Relaxed surfaces of CsBaMgF5 (P4/nmm)

Miller indices refer to the conventional cell with roughly a = 4.1 Å, c = 15.4 Å. A slab's termination, or an adsorbate's site, needn't be the most stable one. Unless it was free, the lattice is the bulk crystal's, which may come from another functional.

A (001) slab (2 Ba, 2 Cs, 10 F and 2 Mg atoms), relaxed in r2SCAN+rVV10:
16
Lattice="4.0786 0 0 0 4.0786 0 0 0 28.834" pbc="T T F"
Cs 3.059 3.059 8.182
F 1.02 1.02 8.434
Mg 1.02 1.02 10.401
F 3.059 1.02 10.441
F 1.02 3.059 10.441
F 1.02 1.02 12.313
Ba 3.059 3.059 12.824
F 3.059 1.02 14.417
F 1.02 3.059 14.417
Ba 1.02 1.02 16.01
F 3.059 3.059 16.521
F 3.059 1.02 18.393
F 1.02 3.059 18.393
Mg 3.059 3.059 18.433
F 3.059 3.059 20.4
Cs 1.02 1.02 20.652

A (101) slab (6 Ba, 6 Cs, 30 F and 6 Mg atoms), relaxed in r2SCAN+rVV10:
48
Lattice="4.0786 0 0 0 15.8882 0 0 0 29.0987" pbc="T T F"
F 1.02 1.791 8.561
Mg 1.02 3.637 9.032
F 3.059 3.571 8.968
F 1.02 5.553 9.24
F 1.02 14.97 9.552
Cs 1.02 8.843 9.704
Ba 3.059 0.737 9.948
F 3.059 10.991 10.537
F 1.02 3.162 10.918
Cs 3.059 5.332 11.288
Ba 1.02 13.045 11.266
F 3.059 14.566 11.538
F 3.059 8.408 11.717
F 1.02 0.741 12.213
F 1.02 10.297 12.411
Mg 3.059 10.26 12.409
F 3.059 2.504 12.831
Mg 1.02 2.591 12.795
F 3.059 12.078 13.037
F 1.02 4.499 13.337
F 1.02 14.066 13.572
Cs 1.02 7.55 13.761
Ba 3.059 15.627 13.961
F 3.059 9.704 14.356
F 1.02 1.996 14.742
Ba 1.02 11.962 15.137
Cs 3.059 4.15 15.337
F 3.059 13.522 15.527
F 3.059 7.201 15.762
F 1.02 15.511 16.062
Mg 3.059 9.109 16.304
F 1.02 9.196 16.268
Mg 1.02 1.44 16.689
F 3.059 1.404 16.688
F 3.059 10.959 16.886
F 1.02 3.292 17.382
F 1.02 13.023 17.56
Cs 1.02 6.368 17.811
Ba 3.059 14.543 17.832
F 3.059 8.538 18.181
F 1.02 0.709 18.562
Ba 1.02 10.963 19.151
Cs 3.059 2.857 19.395
F 3.059 12.618 19.547
F 3.059 6.147 19.858
F 1.02 8.129 20.131
Mg 3.059 8.063 20.067
F 3.059 9.909 20.538

A (110) slab (8 Ba, 8 Cs, 40 F and 8 Mg atoms), relaxed in r2SCAN+rVV10:
64
Lattice="5.768 0 0 0 15.3557 0 0 0 27.916" pbc="T T F"
F 1.51 15.341 8.233
F 1.258 3.812 8.669
F 4.019 11.566 8.672
Cs 0.037 6.233 9.308
Cs 2.843 9.126 9.31
F 2.949 5.915 9.514
F 5.747 9.458 9.506
Ba 0.192 1.566 9.605
Ba 2.788 13.763 9.643
F 3.242 2.178 9.712
Mg 2.786 4.01 9.827
Mg 5.536 11.352 9.84
F 0.147 13.202 9.806
F 1.514 11.272 10.922
F 4.473 4.128 10.96
F 4.364 15.307 10.96
F 1.486 0.056 11.147
F 1.612 3.918 11.356
F 4.406 11.371 11.39
F 0.054 6.039 12.448
Ba 2.985 1.61 12.532
F 5.729 2.142 12.519
Mg 5.767 4.07 12.529
Cs 2.922 6.296 12.491
Cs 5.729 9.039 12.487
F 2.834 9.308 12.456
Mg 2.789 11.279 12.536
F 2.781 13.209 12.511
Ba 0 13.757 12.539
F 4.216 4.031 13.829
F 1.216 11.329 13.799
F 4.361 0.005 13.95
F 1.477 0.005 13.966
F 1.332 4.031 14.086
F 4.1 11.329 14.117
Ba 0.101 1.61 15.384
F 2.845 2.142 15.397
Mg 2.883 4.07 15.387
Cs 0.038 6.296 15.425
Cs 2.845 9.039 15.429
Mg 5.673 11.279 15.38
F 5.665 13.209 15.405
Ba 2.884 13.757 15.377
F 2.938 6.039 15.468
F 5.718 9.308 15.46
F 1.522 11.371 16.526
F 4.496 3.918 16.56
F 4.37 0.056 16.769
F 1.589 4.128 16.956
F 4.398 11.272 16.994
F 1.48 15.307 16.956
Mg 5.67 4.01 18.089
Mg 2.652 11.352 18.076
F 3.031 13.202 18.11
F 0.358 2.178 18.204
Ba 3.076 1.566 18.311
Ba 5.672 13.763 18.273
F 0.065 5.915 18.402
F 2.863 9.458 18.41
Cs 2.921 6.233 18.608
Cs 5.727 9.126 18.606
F 4.142 3.812 19.247
F 1.135 11.566 19.244
F 4.394 15.341 19.683

A (214) slab (14 Ba, 14 Cs, 70 F and 14 Mg atoms), relaxed in r2SCAN+rVV10 with the first 48 atoms held:
112
Lattice="9.12 0 0 3.648 17.0009 0 0 0 28.5815" pbc="T T F"
Ba 4.104 1.105 12.091
F 5.928 9.514 12.135
F 2.28 2.935 12.231
F 9.576 5.223 12.154
F 7.752 7.305 12.175
Mg 5.016 15.532 12.305
F 9.576 15.567 12.288
Cs 11.4 13.138 12.433
Cs 8.664 10.125 12.854
Mg 5.928 7.731 12.982
F 10.488 7.696 12.998
F 6.84 1.039 13.132
F 5.016 3.327 13.055
F 12.312 15.958 13.112
Ba 3.192 5.157 13.195
F 5.016 13.749 13.152
Ba 0.456 1.888 13.739
F 5.928 6.006 13.802
F 4.104 8.088 13.822
F 2.28 10.297 13.782
F 7.752 3.718 13.879
F 5.928 16.349 13.936
Mg 10.488 16.315 13.952
Cs 7.752 13.92 14.08
Cs 5.016 10.908 14.502
Mg 2.28 8.514 14.63
F 6.84 8.479 14.646
F 1.368 4.11 14.703
F 3.192 1.822 14.78
Ba 8.664 5.94 14.843
F 10.488 14.532 14.799
F 8.664 16.741 14.759
Ba 5.928 2.671 15.386
F 2.28 6.789 15.449
F 7.752 11.079 15.43
F 4.104 4.501 15.526
F 9.576 8.871 15.47
Mg 3.192 0.097 15.6
F 7.752 0.131 15.583
Cs 4.104 14.703 15.727
Cs 10.488 11.691 16.149
F 3.192 9.262 16.293
Mg 7.752 9.296 16.277
F 1.368 0.523 16.407
F 8.664 2.604 16.427
F 6.84 4.892 16.35
F 6.84 15.315 16.447
Ba 5.016 6.722 16.49
F 4.811 13.951 8.221
F 12.395 16.116 8.593
F 1.976 1.65 8.827
F 4.174 7.809 8.861
Cs 9.463 11.673 8.899
Cs 7.033 7.973 8.99
Ba 5.967 16.2 8.958
F 7.725 14.057 9.077
Mg 3.18 14.246 9.135
F 5.827 5.547 9.236
F 2.946 12.372 9.593
F 8.772 5.881 9.816
F 10.486 14.554 9.837
Mg 4.16 6.22 9.873
Ba 1.378 3.812 10
F 8.493 16.587 9.992
F 9.479 8.765 10.428
F 2.282 6.534 10.539
Cs 5.842 12.322 10.474
Ba 7.566 0.277 10.581
F 5.902 2.119 10.564
F 3.812 4.457 10.565
Mg 8.649 14.748 10.635
F 4.103 14.773 10.756
Cs 3.168 9.35 10.999
F 8.651 2.519 11.175
Mg 9.565 6.972 11.277
F 1.406 0.234 11.397
F 8.68 12.923 11.408
Ba 6.768 4.416 11.462
F 4.964 6.87 11.501
F 6.807 15.152 11.467
F 4.156 0.958 17.081
Ba 2.352 3.411 17.12
F 5.961 9.676 17.115
F 7.714 7.594 17.185
F 4.088 11.905 17.173
Mg 8.675 0.855 17.304
F 9.589 5.309 17.406
Cs 9.6 15.479 17.583
F 8.665 10.056 17.825
Mg 4.119 10.08 17.947
F 6.838 1.294 18.043
F 5.308 3.371 18.017
F 3.218 5.708 18.018
Ba 10.674 7.551 18.001
Cs 6.926 12.506 18.108
F 12.409 16.063 18.153
Ba 7.742 4.016 18.581
F 4.275 8.242 18.59
Mg 4.96 1.608 18.709
F 2.282 10.274 18.744
F 9.468 1.946 18.766
F 9.822 12.457 18.988
F 3.293 2.28 19.346
Mg 9.588 10.582 19.447
F 5.043 10.772 19.504
Ba 6.8 8.629 19.623
Cs 5.735 16.856 19.591
F 4.946 0.019 19.721
Cs 3.305 13.156 19.683
F 7.144 6.178 19.754
F 9.493 8.713 19.989
F 7.957 10.878 20.361

A (112) slab (8 Ba, 8 Cs, 40 F and 8 Mg atoms), relaxed in r2SCAN+rVV10 with the first 22 atoms held:
64
Lattice="5.768 0 0 0 16.4033 0 0 0 27.2723" pbc="T T F"
F 2.884 14.819 11.675
Mg 2.884 8.087 12.226
Mg 2.884 0.204 12.346
F 1.442 12.347 12.286
F 4.326 12.347 12.286
F 2.884 9.874 12.898
F 2.884 2.052 13.04
Cs 0 2.28 13.126
Ba 0 10.349 13.076
F 1.442 7.615 13.59
F 4.326 7.615 13.59
F 1.442 16.064 13.683
F 4.326 16.064 13.683
Cs 2.884 4.996 14.146
F 0 5.224 14.232
Ba 2.884 13.331 14.196
F 0 13.805 14.374
Mg 0 7.072 14.926
F 1.442 11.333 14.986
F 4.326 11.333 14.986
Mg 0 15.593 15.046
F 0 8.86 15.598
Cs 2.92 7.258 8.462
F 4.059 1.472 8.607
F 4.083 9.734 8.648
F 0.08 7.509 8.719
F 0.382 16.089 8.764
Ba 2.919 15.459 8.973
F 1.541 13.477 9.482
F 4.331 13.532 9.491
Mg 5.614 1.196 9.728
Mg 5.599 9.131 9.692
F 0.073 3.036 10.197
Cs 2.909 3.387 10.272
F 0.213 10.851 10.329
Ba 2.924 11.493 10.315
F 1.516 8.595 10.798
F 1.525 0.744 10.903
F 4.407 0.528 11.08
F 4.412 8.561 11.079
Cs 0.037 6.014 11.331
Ba 0.041 14.249 11.448
F 2.909 6.223 11.47
F 0.025 1.053 15.803
Ba 2.925 9.431 15.825
Cs 2.921 1.263 15.942
F 1.523 6.748 16.193
F 1.528 15.119 16.193
F 4.409 6.533 16.369
F 4.4 15.085 16.474
F 3.097 12.828 16.943
Cs 0.025 3.89 17.001
Ba 0.04 12.187 16.958
F 2.957 4.241 17.075
Mg 2.73 6.08 17.545
Mg 2.715 14.549 17.58
F 1.447 10.147 17.781
F 4.425 10.203 17.79
Ba 0.035 8.22 18.299
F 3.266 7.59 18.508
F 1.199 13.946 18.624
F 2.964 16.17 18.553
F 1.175 5.804 18.665
Cs 0.036 0.018 18.81

A (223) slab (16 Ba, 16 Cs, 80 F and 16 Mg atoms), relaxed in r2SCAN+rVV10 with the first 60 atoms held:
128
Lattice="5.768 0 0 2.884 31.9069 0 0 0 29.494" pbc="T T F"
Mg 5.768 1.904 12.364
F 4.326 17.821 12.354
F 7.21 17.821 12.354
Cs 5.768 23.176 12.364
F 2.884 23.411 12.431
F 4.326 29.561 12.665
F 7.21 29.561 12.665
F 5.768 3.804 12.9
Cs 2.884 4.039 12.966
F 1.442 9.394 12.976
F 4.326 9.394 12.976
Mg 2.884 25.311 12.966
Ba 5.768 15.141 13.097
F 2.884 15.628 13.234
F 2.884 27.149 13.484
Ba 5.768 27.637 13.621
F 1.442 1.476 13.742
F 4.326 1.476 13.742
Cs 5.768 6.832 13.752
F 2.884 7.066 13.819
Mg 2.884 17.466 13.752
F 1.442 13.216 14.053
F 4.326 13.216 14.053
F 2.884 19.367 14.287
Mg 2.884 8.966 14.354
Cs 5.768 19.601 14.354
F 4.326 24.956 14.364
F 7.21 24.956 14.364
Ba 2.884 30.703 14.485
F 5.768 31.191 14.622
F 2.884 10.804 14.872
Ba 5.768 11.292 15.009
Mg 2.884 1.122 15.14
F 4.326 17.039 15.13
F 7.21 17.039 15.13
Cs 2.884 22.394 15.14
F 5.768 22.629 15.206
F 4.326 28.779 15.441
F 7.21 28.779 15.441
F 2.884 3.022 15.675
Cs 5.768 3.257 15.742
Mg 5.768 24.529 15.742
F 1.442 8.612 15.752
F 4.326 8.612 15.752
Ba 2.884 14.359 15.873
F 5.768 14.846 16.01
F 5.768 26.367 16.26
Ba 2.884 26.855 16.397
F 1.442 0.694 16.518
F 4.326 0.694 16.518
Cs 2.884 6.05 16.528
Mg 5.768 16.684 16.528
F 5.768 6.284 16.594
F 1.442 12.434 16.829
F 4.326 12.434 16.829
Mg 5.768 8.184 17.13
F 5.768 18.584 17.063
Cs 2.884 18.819 17.129
F 4.326 24.174 17.14
F 7.21 24.174 17.14
F 1.124 2.902 8.579
F 3.237 1.146 8.822
Ba 5.757 0.518 9.091
Cs 2.866 24.153 9.308
F 7.471 26.637 9.283
F 5.705 24.416 9.552
Mg 2.7 2.718 9.689
F 4.043 18.486 9.845
F 4.274 30.523 9.752
F 7.25 30.477 9.771
F 2.907 4.596 10.017
Cs 5.747 5.019 9.986
F 6.195 16.781 10.103
Mg 5.946 26.124 10.363
F 1.628 10.343 10.523
Ba 2.892 16.097 10.458
Cs 2.834 7.839 10.739
F 5.55 27.898 10.83
Ba 2.866 28.566 10.753
F 4.4 2.367 10.878
F 5.663 8.063 10.89
Mg 5.594 18.302 10.99
F 1.528 2.094 11.09
F 1.479 14.216 11.207
F 4.297 14.238 11.168
F 5.871 20.148 11.355
Cs 2.915 20.489 11.419
F 4.265 25.689 11.518
Mg 5.921 9.822 11.664
Ba 5.767 31.388 11.654
F 5.692 0.08 11.803
F 7.124 25.679 11.798
Ba 2.851 12.25 12.133
F 5.511 11.583 12.152
F 3.141 30.412 17.342
Ba 5.801 29.745 17.361
F 5.844 10.008 17.691
F 1.528 16.316 17.696
Mg 5.615 0.266 17.83
Ba 2.885 10.607 17.84
F 4.387 16.306 17.975
Cs 5.737 21.506 18.075
F 2.781 21.847 18.139
F 4.355 27.757 18.326
F 7.173 27.78 18.287
F 4.24 7.994 18.404
Mg 3.058 23.693 18.504
F 5.873 2.025 18.604
F 1.368 7.721 18.616
Ba 5.786 13.429 18.741
F 3.102 14.097 18.664
Cs 2.934 2.249 18.755
Ba 5.76 25.898 19.036
F 7.024 31.652 18.971
Mg 2.706 15.871 19.131
F 2.457 25.214 19.391
Cs 5.789 5.069 19.508
F 2.861 5.492 19.477
F 4.609 23.509 19.649
F 1.402 11.518 19.723
F 4.378 11.472 19.742
Mg 3.068 7.371 19.805
F 2.947 17.579 19.942
F 6.949 15.358 20.211
Cs 5.786 17.842 20.186
Ba 5.779 9.571 20.403
F 2.531 8.942 20.672
F 4.644 7.186 20.915

A (111) slab (8 Ba, 8 Cs, 40 F and 8 Mg atoms), relaxed in r2SCAN+rVV10 with the first 30 atoms held:
64
Lattice="5.768 0 0 2.884 15.6242 0 0 0 29.0861" pbc="T T F"
F 5.768 0.733 12.096
Mg 5.768 2.61 12.449
F 4.326 10.124 12.393
F 7.21 10.124 12.393
F 5.768 4.55 12.813
Cs 2.884 4.789 12.858
F 4.326 14.027 13.126
F 7.21 14.027 13.126
Cs 5.768 7.641 13.394
F 2.884 7.881 13.439
Mg 2.884 9.821 13.803
F 1.442 2.306 13.859
F 4.326 2.306 13.859
F 2.884 11.697 14.155
Ba 5.768 12.196 14.249
Ba 2.884 15.327 14.837
F 2.884 0.2 14.931
F 4.326 9.592 15.227
F 7.21 9.592 15.227
Mg 2.884 2.077 15.283
F 2.884 4.017 15.647
Cs 5.768 4.257 15.692
F 4.326 13.495 15.96
F 7.21 13.495 15.96
Cs 2.884 7.109 16.228
F 5.768 7.348 16.273
Mg 5.768 9.288 16.637
F 1.442 1.774 16.693
F 4.326 1.774 16.693
F 5.768 11.165 16.99
F 4.592 3.252 8.576
F 2.502 1.505 9.025
Ba 5.725 0.922 9.324
Mg 3.029 3.165 9.716
Cs 5.724 5.483 9.804
F 2.797 5.063 9.865
F 7.371 10.82 9.855
F 4.207 14.664 10.164
F 7.2 14.721 10.159
Cs 2.814 8.354 10.3
F 5.643 8.597 10.448
F 1.348 2.909 10.94
Mg 5.907 10.421 11.055
F 4.231 2.707 11.158
Ba 2.82 12.841 11.309
F 5.531 12.227 11.4
Ba 2.836 0.129 11.958
Ba 2.836 11.769 17.129
F 8.415 15.296 17.686
Ba 5.704 14.681 17.777
F 4.231 9.191 17.928
Mg 5.907 1.477 18.031
F 7.116 8.989 18.146
F 5.643 3.301 18.638
Cs 2.814 3.544 18.786
F 4.316 12.801 18.927
F 7.091 12.858 18.922
F 1.603 1.078 19.231
F 2.797 6.834 19.221
Cs 5.724 6.415 19.282
Mg 3.029 8.733 19.37
Ba 5.725 10.976 19.762
F 2.502 10.393 20.061
F 4.592 8.646 20.51

A (103) slab (8 Ba, 8 Cs, 40 F and 8 Mg atoms), relaxed in r2SCAN+rVV10:
64
Lattice="4.0786 0 0 0 19.6345 0 0 0 28.9742" pbc="T T F"
F 1.02 1.298 8.461
F 3.059 8.18 8.498
F 1.02 15.296 8.705
F 1.02 18.004 8.9
F 3.059 11.364 8.982
Cs 3.059 2.815 9.247
Ba 1.02 12.946 9.413
Cs 1.02 6.64 9.56
Mg 3.059 9.609 9.667
Ba 3.059 16.671 9.781
Mg 1.02 0.004 9.884
F 1.02 9.823 10.03
F 3.059 19.549 10.05
F 3.059 14.064 10.431
F 1.02 1.605 11.149
F 3.059 5.68 11.436
F 3.059 8.644 11.402
F 1.02 18.284 11.54
F 1.02 12.496 11.911
F 1.02 15.484 11.876
Cs 1.02 4.04 12.848
Mg 3.059 7.072 12.795
F 1.02 7.176 12.796
Ba 1.02 10.031 12.84
Cs 3.059 0.411 12.875
Ba 3.059 13.971 13.007
F 3.059 16.902 13.057
Mg 1.02 17.019 13.067
F 3.059 11.38 13.534
F 3.059 8.505 14.109
F 3.059 5.82 14.355
F 1.02 18.492 14.362
F 3.059 2.985 14.613
F 1.02 15.658 14.62
F 1.02 12.972 14.866
F 1.02 10.097 15.44
Mg 3.059 4.458 15.907
F 1.02 4.575 15.917
Ba 1.02 7.506 15.967
Cs 1.02 1.431 16.099
Ba 3.059 11.446 16.134
Cs 3.059 17.437 16.126
F 3.059 14.301 16.178
Mg 1.02 14.405 16.18
F 3.059 5.993 17.098
F 3.059 8.981 17.063
F 3.059 3.193 17.434
F 1.02 15.797 17.538
F 1.02 12.833 17.572
F 3.059 0.238 17.825
F 1.02 7.413 18.543
F 1.02 1.928 18.924
F 3.059 11.654 18.945
Mg 3.059 1.839 19.09
Ba 1.02 4.806 19.193
Mg 1.02 11.868 19.307
Cs 3.059 14.837 19.414
Ba 3.059 8.532 19.561
Cs 1.02 18.662 19.727
F 1.02 10.113 19.992
F 3.059 3.474 20.075
F 3.059 6.181 20.269
F 3.059 0.545 20.514
F 1.02 13.297 20.476
